Relaxed structures: P4/nmm ThOSe(001) on Immm Li2PdO2(001)

4 cells of ThOSe(001) on 6 of Li2PdO2(001), with [110] along [100]; the film is strained by +4.9% and −1.8% in the plane and −1.3% along its normal. The learned potential PET-MAD placed the film on the substrate, for up to three pairs of terminations. DFT then relaxed up to 6 Å on each side of the interface, with the rest of the substrate held and the rest of the film rigid, and the same atoms of each slab alone.

The interface (60 Li, 92 O, 30 Pd, 32 Se and 32 Th atoms), relaxed in r2SCAN+rVV10:
246
Lattice="5.9769 0 0 0 11.1962 0 0 0 64" pbc="T T F"
Li 1.488 1.86 7.179
Li 4.477 1.86 7.179
Li 1.488 5.592 7.179
Li 4.477 5.592 7.179
Li 1.488 9.324 7.179
Li 4.477 9.324 7.179
O 1.492 3.725 7.31
O 4.481 3.725 7.31
O 1.492 7.457 7.31
O 4.481 7.457 7.31
O 1.492 11.189 7.31
O 4.481 11.189 7.31
Pd 0 3.728 8.664
Pd 2.988 3.728 8.664
Pd 0 7.46 8.664
Pd 2.988 7.46 8.664
Pd 0 11.192 8.664
Pd 2.988 11.192 8.664
O 1.493 3.729 10.065
O 4.482 3.729 10.065
O 1.493 7.461 10.065
O 4.482 7.461 10.065
O 1.493 11.193 10.065
O 4.482 11.193 10.065
Li 1.493 1.862 10.532
Li 4.481 1.862 10.532
Li 1.493 5.595 10.532
Li 4.481 5.595 10.532
Li 1.493 9.327 10.532
Li 4.481 9.327 10.532
Li 0.002 3.729 11.415
Li 2.991 3.729 11.415
Li 0.002 7.461 11.415
Li 2.991 7.461 11.415
Li 0.002 11.193 11.415
Li 2.991 11.193 11.415
O 0 1.863 11.87
O 2.989 1.863 11.87
O 0 5.595 11.87
O 2.989 5.595 11.87
O 0 9.327 11.87
O 2.989 9.327 11.87
Pd 1.494 1.866 13.251
Pd 4.483 1.866 13.251
Pd 1.494 5.598 13.251
Pd 4.483 5.598 13.251
Pd 1.494 9.33 13.251
Pd 4.483 9.33 13.251
O 0 1.866 14.638
O 2.989 1.866 14.638
O 0 5.598 14.638
O 2.989 5.598 14.638
O 0 9.33 14.638
O 2.989 9.33 14.638
Li 0 0 15.085
Li 2.989 0 15.085
Li 0 3.732 15.085
Li 2.989 3.732 15.085
Li 0 7.464 15.085
Li 2.989 7.464 15.085
Li 1.494 1.866 15.998
Li 4.483 1.866 15.998
Li 1.494 5.598 15.998
Li 4.483 5.598 15.998
Li 1.494 9.33 15.998
Li 4.483 9.33 15.998
O 1.494 0 16.444
O 4.483 0 16.444
O 1.494 3.732 16.444
O 4.483 3.732 16.444
O 1.494 7.464 16.444
O 4.483 7.464 16.444
Pd 0 0 17.831
Pd 2.989 0 17.831
Pd 0 3.732 17.831
Pd 2.989 3.732 17.831
Pd 0 7.464 17.831
Pd 2.989 7.464 17.831
O 1.494 0 19.218
O 4.483 0 19.218
O 1.494 3.732 19.218
O 4.483 3.732 19.218
O 1.494 7.464 19.218
O 4.483 7.464 19.218
Li 1.494 1.866 19.664
Li 4.483 1.866 19.664
Li 1.494 5.598 19.664
Li 4.483 5.598 19.664
Li 1.494 9.33 19.664
Li 4.483 9.33 19.664
Li 0 0 20.577
Li 2.988 0 20.577
Li 0 3.732 20.577
Li 2.988 3.732 20.577
Li 0 7.464 20.577
Li 2.988 7.464 20.577
O 0 1.866 21.023
O 2.988 1.866 21.023
O 0 5.598 21.023
O 2.988 5.598 21.023
O 0 9.33 21.023
O 2.988 9.33 21.023
Pd 1.494 1.866 22.41
Pd 4.483 1.866 22.41
Pd 1.494 5.598 22.41
Pd 4.483 5.598 22.41
Pd 1.494 9.33 22.41
Pd 4.483 9.33 22.41
O 0 1.863 23.793
O 2.989 1.867 23.79
O 0 5.598 23.79
O 2.989 5.601 23.793
O 0 9.334 23.792
O 2.989 9.328 23.792
Li 0 0 24.255
Li 2.989 -0.001 24.255
Li 0.001 3.731 24.251
Li 2.989 3.733 24.251
Li 0.001 7.465 24.255
Li 2.989 7.465 24.255
Li 1.497 1.866 25.139
Li 4.482 1.866 25.139
Li 1.493 5.599 25.139
Li 4.485 5.599 25.139
Li 1.495 9.331 25.14
Li 4.483 9.331 25.14
O 1.509 0 25.596
O 4.469 0 25.596
O 1.495 3.732 25.589
O 4.483 3.733 25.589
O 1.481 7.465 25.596
O 4.497 7.465 25.596
Pd 0.001 0.004 26.983
Pd 0.001 3.722 26.989
Pd 2.989 3.745 26.989
Pd 0.001 7.474 27.009
Pd 2.989 7.463 26.983
Pd 2.989 11.189 27.009
O 1.495 3.735 28.342
O 4.483 3.735 28.341
O 1.465 0.001 28.353
O 4.513 0.001 28.352
O 1.525 7.467 28.353
O 4.453 7.467 28.352
Li 1.407 1.869 28.549
Li 4.571 1.869 28.549
Li 1.582 5.599 28.549
Li 4.395 5.599 28.549
Li 1.496 9.332 28.571
Li 4.484 9.332 28.571
Se 0.001 2.31 31.014
Se 2.99 5.16 31.014
Se 0.001 7.967 31.057
Se 2.99 10.7 31.057
Th 2.989 2.33 32.33
Th 0.001 5.141 32.33
Th 2.989 7.941 32.301
Th 0.001 10.726 32.301
O 1.496 0.944 33.591
O 4.484 0.944 33.591
O 1.496 3.735 33.575
O 4.484 3.736 33.575
O 1.496 6.527 33.591
O 4.484 6.527 33.591
O 1.496 9.334 33.612
O 4.484 9.334 33.612
Th 0.001 2.328 34.89
Th 2.99 5.143 34.89
Th 0.001 7.942 34.88
Th 2.99 10.725 34.88
Se 2.99 2.336 36.077
Se 0.001 5.135 36.077
Se 2.99 7.934 36.077
Se 0.001 10.733 36.077
Se 0.002 2.337 38.006
Se 2.991 5.136 38.006
Se 0.002 7.935 38.006
Se 2.991 10.734 38.006
Th 2.99 2.336 39.217
Th 0.001 5.135 39.217
Th 2.99 7.934 39.217
Th 0.001 10.733 39.217
O 1.495 0.938 40.516
O 4.483 0.938 40.519
O 1.495 3.737 40.519
O 4.483 3.737 40.516
O 1.495 6.536 40.516
O 4.483 6.536 40.519
O 1.495 9.335 40.519
O 4.483 9.335 40.516
Th 0.002 2.337 41.817
Th 2.991 5.136 41.817
Th 0.002 7.936 41.817
Th 2.991 10.735 41.817
Se 2.99 2.336 43.029
Se 0.001 5.135 43.029
Se 2.99 7.934 43.029
Se 0.001 10.733 43.029
Se 0.002 2.337 44.957
Se 2.991 5.136 44.957
Se 0.002 7.935 44.957
Se 2.991 10.734 44.957
Th 2.99 2.336 46.168
Th 0.001 5.135 46.168
Th 2.99 7.934 46.168
Th 0.001 10.733 46.168
O 1.495 0.938 47.467
O 4.483 0.938 47.471
O 1.495 3.737 47.471
O 4.483 3.737 47.467
O 1.495 6.536 47.467
O 4.483 6.536 47.471
O 1.495 9.335 47.471
O 4.483 9.335 47.467
Th 0.002 2.337 48.768
Th 2.991 5.136 48.768
Th 0.002 7.936 48.768
Th 2.991 10.735 48.768
Se 2.99 2.336 49.98
Se 0.001 5.135 49.98
Se 2.99 7.934 49.98
Se 0.001 10.733 49.98
Se 0.002 2.337 51.909
Se 2.991 5.136 51.909
Se 0.002 7.935 51.909
Se 2.991 10.734 51.909
Th 2.989 2.336 53.1
Th 0 5.135 53.1
Th 2.989 7.934 53.1
Th 0 10.733 53.1
O 1.497 0.938 54.391
O 4.484 0.939 54.393
O 1.496 3.738 54.393
O 4.485 3.737 54.391
O 1.497 6.536 54.391
O 4.484 6.537 54.393
O 1.496 9.336 54.393
O 4.485 9.335 54.391
Th 0.001 2.339 55.65
Th 2.99 5.138 55.65
Th 0.001 7.937 55.65
Th 2.99 10.736 55.65
Se 2.985 2.338 56.925
Se 5.973 5.137 56.925
Se 2.985 7.936 56.925
Se 5.973 10.735 56.925

The strained slab of P4/nmm ThOSe(001) alone (32 O, 32 Se and 32 Th atoms), relaxed in r2SCAN+rVV10:
96
Lattice="5.9769 0 0 0 11.1962 0 0 0 40.32" pbc="T T F"
Se 0.004 2.336 7.177
Se 2.992 5.135 7.177
Se 0.004 7.934 7.177
Se 2.992 10.733 7.177
Th 2.992 2.336 8.472
Th 0.004 5.135 8.472
Th 2.992 7.934 8.472
Th 0.004 10.733 8.472
O 1.498 0.937 9.756
O 4.486 0.936 9.756
O 1.498 3.735 9.756
O 4.486 3.736 9.756
O 1.498 6.535 9.756
O 4.486 6.534 9.756
O 1.498 9.333 9.756
O 4.486 9.334 9.756
Th 0.004 2.336 11.044
Th 2.992 5.135 11.044
Th 0.004 7.934 11.044
Th 2.992 10.733 11.044
Se 2.992 2.336 12.243
Se 0.003 5.135 12.243
Se 2.992 7.934 12.243
Se 0.003 10.733 12.243
Se 0.004 2.337 14.172
Se 2.993 5.136 14.172
Se 0.004 7.935 14.172
Se 2.993 10.734 14.172
Th 2.992 2.335 15.382
Th 0.004 5.134 15.382
Th 2.992 7.933 15.382
Th 0.004 10.732 15.382
O 1.497 0.938 16.682
O 4.485 0.938 16.685
O 1.497 3.737 16.685
O 4.485 3.737 16.682
O 1.497 6.536 16.682
O 4.485 6.536 16.685
O 1.497 9.335 16.685
O 4.485 9.335 16.682
Th 0.004 2.337 17.983
Th 2.993 5.136 17.983
Th 0.004 7.935 17.983
Th 2.993 10.734 17.983
Se 2.992 2.336 19.194
Se 0.003 5.135 19.194
Se 2.992 7.934 19.194
Se 0.003 10.733 19.194
Se 0.004 2.337 21.123
Se 2.993 5.136 21.123
Se 0.004 7.935 21.123
Se 2.993 10.734 21.123
Th 2.992 2.335 22.334
Th 0.004 5.134 22.334
Th 2.992 7.933 22.334
Th 0.004 10.732 22.334
O 1.497 0.938 23.633
O 4.485 0.938 23.636
O 1.497 3.737 23.636
O 4.485 3.737 23.633
O 1.497 6.536 23.633
O 4.485 6.536 23.636
O 1.497 9.335 23.636
O 4.485 9.335 23.633
Th 0.004 2.337 24.934
Th 2.993 5.136 24.934
Th 0.004 7.935 24.934
Th 2.993 10.734 24.934
Se 2.992 2.336 26.146
Se 0.003 5.135 26.146
Se 2.992 7.934 26.146
Se 0.003 10.733 26.146
Se 0.004 2.337 28.075
Se 2.993 5.136 28.075
Se 0.004 7.935 28.075
Se 2.993 10.734 28.075
Th 2.991 2.336 29.266
Th 0.003 5.135 29.266
Th 2.991 7.934 29.266
Th 0.003 10.733 29.266
O 1.499 0.938 30.557
O 4.487 0.939 30.558
O 1.498 3.738 30.558
O 4.487 3.737 30.557
O 1.499 6.536 30.557
O 4.487 6.537 30.558
O 1.498 9.336 30.558
O 4.487 9.335 30.557
Th 0.003 2.339 31.815
Th 2.992 5.138 31.815
Th 0.003 7.937 31.815
Th 2.992 10.736 31.815
Se 2.987 2.338 33.091
Se 5.975 5.137 33.091
Se 2.987 7.936 33.091
Se 5.975 10.735 33.091
